Relaxed structures: P-3m1 NiTe2(0001) on P-3m1 MgBr2(0001)

1 cell of NiTe2(0001) on 1 of MgBr2(0001), with [1-210] along [11-20]; the film is strained by −0.7% and −0.7% in the plane and +1.0% along its normal. The learned potential PET-MAD placed the film on the substrate, for up to three pairs of terminations. DFT then relaxed up to 6 Å on each side of the interface, with the rest of the substrate held and the rest of the film rigid, and the same atoms of each slab alone.

The strained slab of P-3m1 NiTe2(0001) alone (3 Ni and 6 Te atoms), relaxed in r2SCAN+rVV10:
9
Lattice="3.8236 0 0 -1.9118 3.3114 0 0 0 26.88" pbc="T T F"
Te 1.906 3.279 6.737
Ni -0.005 2.173 8.079
Te 1.905 1.071 9.373
Te 1.909 3.286 12.126
Ni -0.003 2.182 13.442
Te 1.909 1.078 14.757
Te 1.913 3.282 17.509
Ni 0.004 2.179 18.802
Te 1.914 1.075 20.143
